Relaxed surfaces of Cs2InGaF6 (R-3m)

Miller indices refer to the conventional cell with roughly a = 6.5 Å, c = 34.6 Å. A slab's termination, or an adsorbate's site, needn't be the most stable one. Unless it was free, the lattice is the bulk crystal's, which may come from another functional.

A (0001) slab (8 Cs, 24 F, 4 Ga and 4 In atoms), relaxed in r2SCAN with the first 18 atoms held:
40
Lattice="6.3579 0 0 0 11.0122 0 0 0 28.2814" pbc="T T F"
F 3.179 0.27 11.987
F 1.824 2.618 11.987
F 4.534 2.618 11.987
F 0 5.776 11.987
F 1.355 8.124 11.987
F 5.003 8.124 11.987
Cs 0 0 12.142
Cs 3.179 5.506 12.142
In 0 3.671 13.604
In 3.179 9.177 13.604
Cs 3.179 1.835 15.673
F 0 2.124 15.733
F 1.339 4.444 15.733
F 5.019 4.444 15.733
Cs 0 7.341 15.673
F 3.179 7.631 15.733
F 1.84 9.95 15.733
F 4.518 9.95 15.733
In 0 0.021 8.481
Cs 0 3.912 9.585
Cs 3.179 8.94 9.642
F 1.728 0.897 9.844
F 4.63 0.897 9.844
F 3.179 3.231 9.755
F 1.342 6.65 9.82
F 5.016 6.65 9.82
F 0 9.124 9.842
Ga 3.179 1.801 10.901
Ga 0 7.363 10.9
Ga 0 3.664 16.794
Ga 3.179 9.196 16.918
Cs 3.179 5.733 17.941
F 1.808 8.367 17.895
F 4.549 8.367 17.895
F 3.179 10.782 17.896
F 1.287 2.934 18.042
F 5.071 2.934 18.042
F 0 5.143 18.047
Cs 0 10.774 17.998
In 0 3.631 19.824

A (10-14) slab (20 Cs, 60 F, 10 Ga and 10 In atoms), relaxed in r2SCAN with the first 22 atoms held:
100
Lattice="6.3579 0 0 0 13.9835 0 0 0 39.4821" pbc="T T F"
Cs 3.179 1.174 17.233
Cs 0 4.137 17.562
F 3.179 4.238 17.84
In 3.179 6.862 18.038
F 1.824 11.61 18.503
F 4.534 11.61 18.503
Cs 0 9.069 18.833
F 3.179 9.344 18.981
F 1.84 2.747 19.668
F 4.518 2.747 19.668
Ga 3.179 4.101 19.741
Ga 3.179 11.093 19.741
F 1.84 5.455 19.814
F 4.518 5.455 19.814
F 3.179 12.842 20.501
Cs 0 13.116 20.649
F 1.824 10.576 20.979
F 4.534 10.576 20.979
In 3.179 1.34 21.444
F 3.179 3.964 21.642
Cs 0 4.065 21.92
Cs 3.179 7.028 22.249
Cs 0 11.771 8.368
F 3.179 12.072 8.444
In 3.179 0.817 8.538
F 1.776 4.465 9.471
F 4.582 4.465 9.471
F 1.863 13.592 10.107
F 4.495 13.592 10.107
Cs 0 2.245 10.205
F 3.179 2.299 10.258
Ga 3.179 12.16 10.321
F 1.805 10.86 10.455
F 4.552 10.86 10.455
Cs 0 6.475 10.648
Ga 3.179 4.255 10.659
F 3.179 6.048 11.206
In 3.179 9.269 11.926
F 1.844 3.831 12.029
F 4.514 3.831 12.029
F 3.179 12.27 12.182
Cs 0 12.048 12.753
Cs 3.179 1.208 13.021
F 0 1.543 13.246
In 0 4.043 13.647
F 0 7.16 13.595
F 1.375 9.476 13.731
F 4.983 9.476 13.731
Cs 3.179 6.186 14.105
Ga 0 8.588 14.78
F 1.321 13.852 15.017
F 5.037 13.852 15.017
Ga 0 1.221 15.143
F 1.352 2.559 15.252
F 5.006 2.559 15.252
F 1.352 7.845 15.913
F 5.006 7.845 15.913
F 0 10.15 15.917
Cs 3.179 10.367 15.931
In 0 12.444 16.853
F 0 1.118 17.042
F 0 7.084 22.44
In 0 9.742 22.629
F 1.352 0.357 23.569
F 5.006 0.357 23.569
Cs 3.179 11.819 23.552
F 0 12.036 23.565
F 1.352 5.643 24.231
F 5.006 5.643 24.231
Ga 0 6.981 24.339
F 1.321 8.334 24.465
F 5.037 8.334 24.465
Ga 0 13.598 24.702
Cs 3.179 2.017 25.377
In 0 4.159 25.835
F 1.375 12.709 25.751
F 4.983 12.709 25.751
F 0 1.042 25.887
F 0 6.659 26.236
Cs 3.179 6.994 26.461
Cs 0 10.137 26.729
F 3.179 9.916 27.3
F 1.844 4.371 27.453
F 4.514 4.371 27.453
In 3.179 12.916 27.556
F 3.179 2.154 28.276
Cs 0 1.727 28.834
Ga 3.179 3.948 28.823
F 1.805 11.325 29.027
F 4.552 11.325 29.027
F 3.179 5.903 29.224
Ga 3.179 10.026 29.161
Cs 0 5.957 29.277
F 1.863 8.594 29.375
F 4.495 8.594 29.375
F 1.776 3.737 30.011
F 4.582 3.737 30.011
In 3.179 7.385 30.944
F 3.179 10.113 31.038
Cs 0 10.415 31.114
